Relaxed crystal structures

Sr4Fe3MoO12 (P4/mmm), relaxed in r2SCAN+U:
{"group": "P4/mmm", "cell": {"a": 5.517, "c": 7.929}, "sites": [["Sr", "4i", 0, 0.5, 0.236], ["Fe", "1a", 0, 0, 0], ["Fe", "1b", 0, 0, 0.5], ["Fe", "1c", 0.5, 0.5, 0], ["Mo", "1d", 0.5, 0.5, 0.5], ["O", "2g", 0, 0, 0.2476], ["O", "2h", 0.5, 0.5, 0.2606], ["O", "4j", 0.2577, 0.2577, 0], ["O", "4k", 0.2565, 0.2565, 0.5]]}

Sr5Fe2MoO12 (R3), relaxed in r2SCAN+U:
{"group": "R3", "cell": {"a": 5.606, "c": 29.673}, "sites": [["Sr", "3a", 0, 0, 0], ["Sr", "3a", 0, 0, 0.3958], ["Sr", "3a", 0, 0, 0.1367], ["Sr", "3a", 0, 0, 0.8768], ["Sr", "3a", 0, 0, 0.6076], ["Mo", "3a", 0, 0, 0.7575], ["Fe", "3a", 0, 0, 0.5047], ["Fe", "3a", 0, 0, 0.2472], ["O", "9b", 0.3531, 0.2341, 0.0566], ["O", "9b", 0.9937, 0.458, 0.13], ["O", "9b", 0.6735, 0.8736, 0.2071], ["O", "9b", 0.3085, 0.1125, 0.2799]]}

SrFeO3 (R-3m), relaxed in r2SCAN+U:
{"group": "R-3m", "cell": {"a": 5.464, "c": 27.901}, "sites": [["Sr", "6c", 0, 0, 0.2884], ["Sr", "6c", 0, 0, 0.1203], ["Fe", "3a", 0, 0, 0], ["Fe", "6c", 0, 0, 0.4099], ["Fe", "3b", 0, 0, 0.5], ["O", "18h", 0.1565, 0.8435, 0.4523], ["O", "18h", 0.1644, 0.8356, 0.6262]]}

SrFeO3 (C2/m), relaxed in r2SCAN+U:
{"group": "C2/m", "cell": {"a": 9.541, "b": 5.511, "c": 9.649, "beta": 107.15}, "sites": [["Sr", "4i", 0.124, 0, 0.3874], ["Sr", "4i", 0.2975, 0, 0.8632], ["Fe", "2a", 0, 0, 0], ["Fe", "2d", 0, 0.5, 0.5], ["Fe", "4i", 0.3922, 0, 0.2217], ["O", "4i", 0.1896, 0, 0.1519], ["O", "4i", 0.4, 0, 0.6388], ["O", "8j", 0.0735, 0.2537, 0.8932], ["O", "8j", 0.1206, 0.2686, 0.6144]]}

SrFeO3 (R-3m), relaxed in r2SCAN+U:
{"group": "R-3m", "cell": {"a": 5.51, "c": 21.022}, "sites": [["Sr", "3a", 0, 0, 0], ["Sr", "6c", 0, 0, 0.2142], ["Fe", "3b", 0, 0, 0.5], ["Fe", "6c", 0, 0, 0.3796], ["O", "9e", 0.5, 0, 0], ["O", "18h", 0.1784, 0.8216, 0.1133]]}

Sr4Fe3MoO12 (C2/m), relaxed in r2SCAN+U:
{"group": "C2/m", "cell": {"a": 9.651, "b": 5.543, "c": 9.697, "beta": 107.78}, "sites": [["Sr", "4i", 0.138, 0, 0.4102], ["Sr", "4i", 0.2835, 0, 0.8372], ["Mo", "2a", 0, 0, 0], ["Fe", "2d", 0, 0.5, 0.5], ["Fe", "4i", 0.3993, 0, 0.2303], ["O", "4i", 0.1766, 0, 0.1561], ["O", "4i", 0.3946, 0, 0.638], ["O", "8j", 0.0801, 0.2455, 0.9074], ["O", "8j", 0.1191, 0.2634, 0.6183]]}

Sr4Fe3MoO12 (Cm), relaxed in r2SCAN+U:
{"group": "Cm", "cell": {"a": 9.68, "b": 5.591, "c": 9.877, "beta": 107.48}, "sites": [["Sr", "2a", 0.131, 0, 0.402], ["Sr", "2a", 0.8638, 0, 0.601], ["Sr", "2a", 0.28, 0, 0.8346], ["Sr", "2a", 0.7003, 0, 0.1259], ["Fe", "2a", 0.9964, 0, 0.9768], ["Fe", "2a", 0.495, 0, 0.5074], ["Mo", "2a", 0.3951, 0, 0.2166], ["Fe", "2a", 0.6032, 0, 0.7796], ["O", "2a", 0.1923, 0, 0.1632], ["O", "2a", 0.8131, 0, 0.8389], ["O", "2a", 0.3897, 0, 0.6445], ["O", "2a", 0.5931, 0, 0.328], ["O", "4b", 0.0817, 0.2518, 0.9028], ["O", "4b", 0.9157, 0.2533, 0.1033], ["O", "4b", 0.1167, 0.2671, 0.607], ["O", "4b", 0.8807, 0.2705, 0.3778]]}
